Relaxed structures from a DFT study of Al(CH2CHCH2)(N(CH3)2)2 adsorbed on Al/Ir-terminated IrAl(110)

They can include metastable forms and reference structures, such as a clean host or a free molecule. Learned potentials proposed many of the starting structures, and made any amorphous part.

A slab (Al57C7H17Ir56N2), relaxed in rev-vdW-DF2 with the first 56 atoms held:
139
Lattice="14.7277 0 0 -4.9092 12.1497 0 0 0 25" pbc="T T F"
Al 3.682 0 6
Al 11.046 0 6
Ir 1.227 0.868 6
Ir 8.591 0.868 6
Al 6.137 1.736 6
Al 13.5 1.736 6
Ir 3.682 2.603 6
Ir 11.046 2.603 6
Al 1.227 3.471 6
Al 8.591 3.471 6
Ir -1.227 4.339 6
Ir 6.137 4.339 6
Al 3.682 5.207 6
Al 11.046 5.207 6
Ir 1.227 6.075 6
Ir 8.591 6.075 6
Al -1.227 6.943 6
Al 6.137 6.943 6
Ir 3.682 7.811 6
Ir 11.046 7.811 6
Al 1.227 8.678 6
Al 8.591 8.678 6
Ir -1.227 9.546 6
Ir 6.137 9.546 6
Al -3.682 10.414 6
Al 3.682 10.414 6
Ir 1.227 11.282 6
Ir 8.591 11.282 6
Al 0 0 8.126
Al 7.364 0 8.126
Ir 4.909 0.868 8.126
Ir 12.273 0.868 8.126
Al 2.455 1.736 8.126
Al 9.819 1.736 8.126
Ir 0 2.603 8.126
Ir 7.364 2.603 8.126
Al 4.909 3.471 8.126
Al 12.273 3.471 8.126
Ir 2.455 4.339 8.126
Ir 9.819 4.339 8.126
Al 0 5.207 8.126
Al 7.364 5.207 8.126
Ir -2.455 6.075 8.126
Ir 4.909 6.075 8.126
Al 2.455 6.943 8.126
Al 9.819 6.943 8.126
Ir 0 7.811 8.126
Ir 7.364 7.811 8.126
Al -2.455 8.678 8.126
Al 4.909 8.678 8.126
Ir 2.455 9.546 8.126
Ir 9.819 9.546 8.126
Al 0 10.414 8.126
Al 7.364 10.414 8.126
Ir -2.455 11.282 8.126
Ir 4.909 11.282 8.126
Ir 1.229 0.874 10.191
Ir 8.557 0.911 10.22
Ir 3.686 2.599 10.19
Ir 11.028 2.632 10.214
Ir -1.228 4.346 10.186
Ir 6.158 4.301 10.213
Al 3.664 5.2 10.244
Ir 1.224 6.074 10.189
Ir 3.675 7.812 10.188
Ir 11.044 7.816 10.191
Ir -1.23 9.548 10.19
Ir 6.163 9.51 10.223
Ir 1.226 11.282 10.191
Ir 8.599 11.279 10.192
Al 6.132 1.733 10.304
Al 13.508 1.736 10.259
Al 1.228 3.473 10.262
Al 8.6 3.477 10.347
Al 11.05 5.214 10.284
Ir 8.596 6.074 10.25
Al 6.125 6.945 10.289
Al -1.222 6.952 10.253
Al 1.221 8.675 10.268
Al 8.594 8.684 10.306
Al -3.673 10.424 10.261
Al 3.681 10.414 10.259
Al -1.231 12.146 10.259
Al 6.135 12.144 10.256
Ir 4.877 0.84 12.279
Ir 12.282 0.878 12.259
Ir 0.015 2.61 12.268
Ir 2.439 4.343 12.272
Al 7.278 5.256 12.318
Ir -2.413 6.103 12.268
Ir 4.828 6.051 12.255
Ir -0.014 7.808 12.272
Ir 2.438 9.538 12.274
Ir 9.859 9.587 12.282
Ir -2.448 11.296 12.276
Ir 4.902 11.273 12.257
Al 9.836 1.694 12.369
Al 4.838 3.452 12.435
Al 12.342 3.481 12.408
Al 9.866 6.994 12.405
Al 4.866 8.679 12.431
Al 7.375 10.457 12.427
Al 2.431 12.106 12.436
Al 0.02 0.03 12.521
Al 2.443 1.739 12.526
Ir 7.326 2.618 12.509
Ir 9.872 4.378 12.473
Al 0.017 5.215 12.522
Al 2.408 6.94 12.527
Ir 7.346 7.805 12.456
Al -2.429 8.71 12.536
Al -0.019 10.391 12.527
Al 8.314 4.138 14.507
C 6.869 8.299 14.544
C 7.774 7.184 14.567
N 7.32 2.545 14.803
N 10.173 4.145 14.82
H 8.801 7.479 14.812
H 10.621 2.049 14.857
H 5.836 8.11 14.86
H 7.242 9.277 14.864
H 8.855 1.061 14.968
H 5.511 3.662 15.049
H 6.282 5.706 15.018
H 12.008 3.104 15.146
H 11.795 5.498 15.117
C 7.374 5.827 15.122
H 5.325 1.889 15.162
H 10.189 6.244 15.203
H 7.209 0.475 15.272
C 10.923 2.99 15.332
C 7.891 1.333 15.414
C 5.985 2.738 15.411
C 10.755 5.343 15.455
H 7.575 5.849 16.217
H 10.776 2.902 16.425
H 8.024 1.481 16.503
H 6.081 2.805 16.511
H 10.753 5.218 16.555

A slab (Al57C7H17Ir56N2), relaxed in rev-vdW-DF2 with the first 56 atoms held:
139
Lattice="14.7277 0 0 -4.9092 12.1497 0 0 0 25" pbc="T T F"
Al 3.682 0 6
Al 11.046 0 6
Ir 1.227 0.868 6
Ir 8.591 0.868 6
Al 6.137 1.736 6
Al 13.5 1.736 6
Ir 3.682 2.603 6
Ir 11.046 2.603 6
Al 1.227 3.471 6
Al 8.591 3.471 6
Ir -1.227 4.339 6
Ir 6.137 4.339 6
Al 3.682 5.207 6
Al 11.046 5.207 6
Ir 1.227 6.075 6
Ir 8.591 6.075 6
Al -1.227 6.943 6
Al 6.137 6.943 6
Ir 3.682 7.811 6
Ir 11.046 7.811 6
Al 1.227 8.678 6
Al 8.591 8.678 6
Ir -1.227 9.546 6
Ir 6.137 9.546 6
Al -3.682 10.414 6
Al 3.682 10.414 6
Ir 1.227 11.282 6
Ir 8.591 11.282 6
Al 0 0 8.126
Al 7.364 0 8.126
Ir 4.909 0.868 8.126
Ir 12.273 0.868 8.126
Al 2.455 1.736 8.126
Al 9.819 1.736 8.126
Ir 0 2.603 8.126
Ir 7.364 2.603 8.126
Al 4.909 3.471 8.126
Al 12.273 3.471 8.126
Ir 2.455 4.339 8.126
Ir 9.819 4.339 8.126
Al 0 5.207 8.126
Al 7.364 5.207 8.126
Ir -2.455 6.075 8.126
Ir 4.909 6.075 8.126
Al 2.455 6.943 8.126
Al 9.819 6.943 8.126
Ir 0 7.811 8.126
Ir 7.364 7.811 8.126
Al -2.455 8.678 8.126
Al 4.909 8.678 8.126
Ir 2.455 9.546 8.126
Ir 9.819 9.546 8.126
Al 0 10.414 8.126
Al 7.364 10.414 8.126
Ir -2.455 11.282 8.126
Ir 4.909 11.282 8.126
Ir 1.244 0.835 10.222
Ir 8.589 0.866 10.188
Ir 3.694 2.589 10.182
Ir 11.053 2.604 10.197
Ir -1.223 4.341 10.197
Ir 6.135 4.339 10.19
Ir 1.233 6.078 10.193
Ir 8.598 6.078 10.197
Ir 3.685 7.808 10.194
Ir 11.042 7.813 10.196
Ir 6.129 9.549 10.197
Ir -1.253 9.568 10.22
Ir 1.215 11.294 10.181
Ir 8.586 11.281 10.198
Al 6.157 1.749 10.253
Al 13.503 1.738 10.268
Al 1.241 3.471 10.266
Al 8.599 3.475 10.251
Al 3.69 5.193 10.271
Al 11.051 5.207 10.269
Al -1.222 6.941 10.265
Al 6.133 6.936 10.272
Al 1.231 8.69 10.268
Al 8.576 8.674 10.257
Al -3.688 10.415 10.305
Al 3.667 10.424 10.269
Al -1.246 12.135 10.284
Al 6.126 12.148 10.273
Ir 7.374 2.614 12.245
Ir 4.951 0.894 12.262
Ir 12.263 0.872 12.276
Ir 0.009 2.609 12.268
Ir 2.483 4.335 12.274
Ir 9.82 4.334 12.269
Ir 4.907 6.041 12.282
Ir -2.447 6.07 12.277
Ir 0 7.82 12.266
Ir 7.358 7.812 12.276
Ir 9.766 9.516 12.267
Ir 2.465 9.578 12.275
Ir 4.864 11.29 12.283
Al 14.692 0.009 12.442
Al 2.502 1.762 12.433
Al -2.46 8.651 12.425
Al 0.043 10.451 12.43
Ir -2.482 11.276 12.442
Al 9.802 1.724 12.465
Al 12.28 3.473 12.506
Al 0.023 5.212 12.496
Al 7.351 5.203 12.466
Al 9.81 6.919 12.509
Al 2.457 6.962 12.478
Al 4.907 8.657 12.489
Al 7.314 10.418 12.506
Al 4.909 3.468 12.947
Al 7.356 0.01 12.958
Al 5.282 1.147 14.653
H -3.659 10.451 14.721
C -2.599 10.724 14.673
H -1.929 9.9 14.948
N 7.046 0.29 14.991
N 5.043 3.095 14.979
H 8.256 2.038 15.086
H 7.071 3.727 15.103
H 1.86 0.599 15.185
H 2.931 2.873 15.22
H 1.329 10.476 15.227
C -2.261 11.984 15.202
H 9.077 0.539 15.58
C 8.119 1.088 15.623
C 6.117 3.876 15.628
H 3.551 4.498 15.562
H 5.88 4.954 15.59
H 3.048 10.626 15.628
C 3.773 3.422 15.667
C 2.073 11.138 15.694
C 3.891 0.172 15.844
H -0.485 11.429 16.199
H 3.74 0.893 16.661
H 7.887 1.3 16.682
H 3.83 3.179 16.744
H 6.239 3.584 16.687
H 1.817 11.274 16.761

A slab (Al57C7H17Ir56N2), relaxed in rev-vdW-DF2 with the first 56 atoms held:
139
Lattice="14.7277 0 0 -4.9092 12.1497 0 0 0 25" pbc="T T F"
Al 3.682 0 6
Al 11.046 0 6
Ir 1.227 0.868 6
Ir 8.591 0.868 6
Al 6.137 1.736 6
Al 13.5 1.736 6
Ir 3.682 2.603 6
Ir 11.046 2.603 6
Al 1.227 3.471 6
Al 8.591 3.471 6
Ir -1.227 4.339 6
Ir 6.137 4.339 6
Al 3.682 5.207 6
Al 11.046 5.207 6
Ir 1.227 6.075 6
Ir 8.591 6.075 6
Al -1.227 6.943 6
Al 6.137 6.943 6
Ir 3.682 7.811 6
Ir 11.046 7.811 6
Al 1.227 8.678 6
Al 8.591 8.678 6
Ir -1.227 9.546 6
Ir 6.137 9.546 6
Al -3.682 10.414 6
Al 3.682 10.414 6
Ir 1.227 11.282 6
Ir 8.591 11.282 6
Al 0 0 8.126
Al 7.364 0 8.126
Ir 4.909 0.868 8.126
Ir 12.273 0.868 8.126
Al 2.455 1.736 8.126
Al 9.819 1.736 8.126
Ir 0 2.603 8.126
Ir 7.364 2.603 8.126
Al 4.909 3.471 8.126
Al 12.273 3.471 8.126
Ir 2.455 4.339 8.126
Ir 9.819 4.339 8.126
Al 0 5.207 8.126
Al 7.364 5.207 8.126
Ir -2.455 6.075 8.126
Ir 4.909 6.075 8.126
Al 2.455 6.943 8.126
Al 9.819 6.943 8.126
Ir 0 7.811 8.126
Ir 7.364 7.811 8.126
Al -2.455 8.678 8.126
Al 4.909 8.678 8.126
Ir 2.455 9.546 8.126
Ir 9.819 9.546 8.126
Al 0 10.414 8.126
Al 7.364 10.414 8.126
Ir -2.455 11.282 8.126
Ir 4.909 11.282 8.126
Ir 1.225 0.867 10.194
Ir 8.596 0.868 10.191
Ir 3.653 2.64 10.214
Ir 11.047 2.606 10.192
Ir -1.225 4.334 10.194
Ir 6.134 4.351 10.192
Ir 1.248 6.043 10.217
Ir 8.589 6.079 10.196
Ir 3.664 7.836 10.227
Ir 11.045 7.809 10.193
Ir -1.231 9.546 10.191
Ir 6.137 9.552 10.195
Ir 1.252 11.248 10.22
Ir 8.592 11.279 10.193
Al 3.683 0.003 10.259
Al 11.056 0.01 10.259
Al 6.134 1.735 10.258
Al 13.497 1.73 10.262
Al 1.223 3.469 10.313
Al 8.593 3.475 10.262
Al 3.68 5.208 10.308
Al 11.044 5.207 10.267
Al -1.239 6.934 10.251
Al 6.146 6.952 10.25
Al 1.22 8.676 10.294
Al 8.59 8.678 10.269
Al -3.685 10.411 10.268
Al 3.687 10.42 10.295
Ir 4.904 0.867 12.256
Ir 12.279 0.872 12.278
Ir -0.038 2.571 12.284
Ir 7.381 2.608 12.268
Ir 9.817 4.343 12.269
Ir 4.919 6.086 12.32
Ir 12.261 6.073 12.275
Ir -0.056 7.779 12.26
Ir 7.36 7.8 12.281
Ir 9.812 9.54 12.271
Ir -2.462 11.277 12.274
Ir 4.952 11.316 12.27
Al 7.372 0.039 12.428
Al 2.436 1.709 12.442
Al 4.958 3.466 12.4
Al -0.042 5.178 12.447
Al 2.42 6.972 12.403
Al 4.942 8.684 12.434
Ir 2.464 9.554 12.433
Al -0.029 10.413 12.431
Al 9.842 1.756 12.521
Al 12.253 3.47 12.524
Ir 2.455 4.342 12.467
Al 7.372 5.209 12.52
Al 9.815 6.94 12.511
Al -2.485 8.672 12.519
Al 7.381 10.419 12.516
Al 9.805 12.126 12.523
C 2.992 8.934 14.524
C 2.087 10.048 14.543
Al 3.812 5.938 14.592
N 2.632 4.385 14.703
H 4.034 9.211 14.745
H 4.173 2.903 14.856
H 1.521 7.419 14.88
H 1.067 9.855 14.895
H 2.473 11.024 14.855
H 0.828 5.493 15.015
C 2.607 7.561 15.02
H 2.536 2.312 15.211
H 0.677 3.728 15.237
C 3.215 3.178 15.32
H 7.121 5.075 15.287
C 1.338 4.598 15.392
H 6.6 7.518 15.387
H 5.83 3.898 15.623
N 5.23 5.928 15.793
C 6.22 4.88 15.918
C 5.829 7.205 16.133
H 2.764 7.54 16.123
H 5.075 8.002 16.193
H 3.383 3.351 16.4
H 1.507 4.725 16.479
H 6.585 4.81 16.961
H 6.334 7.145 17.115
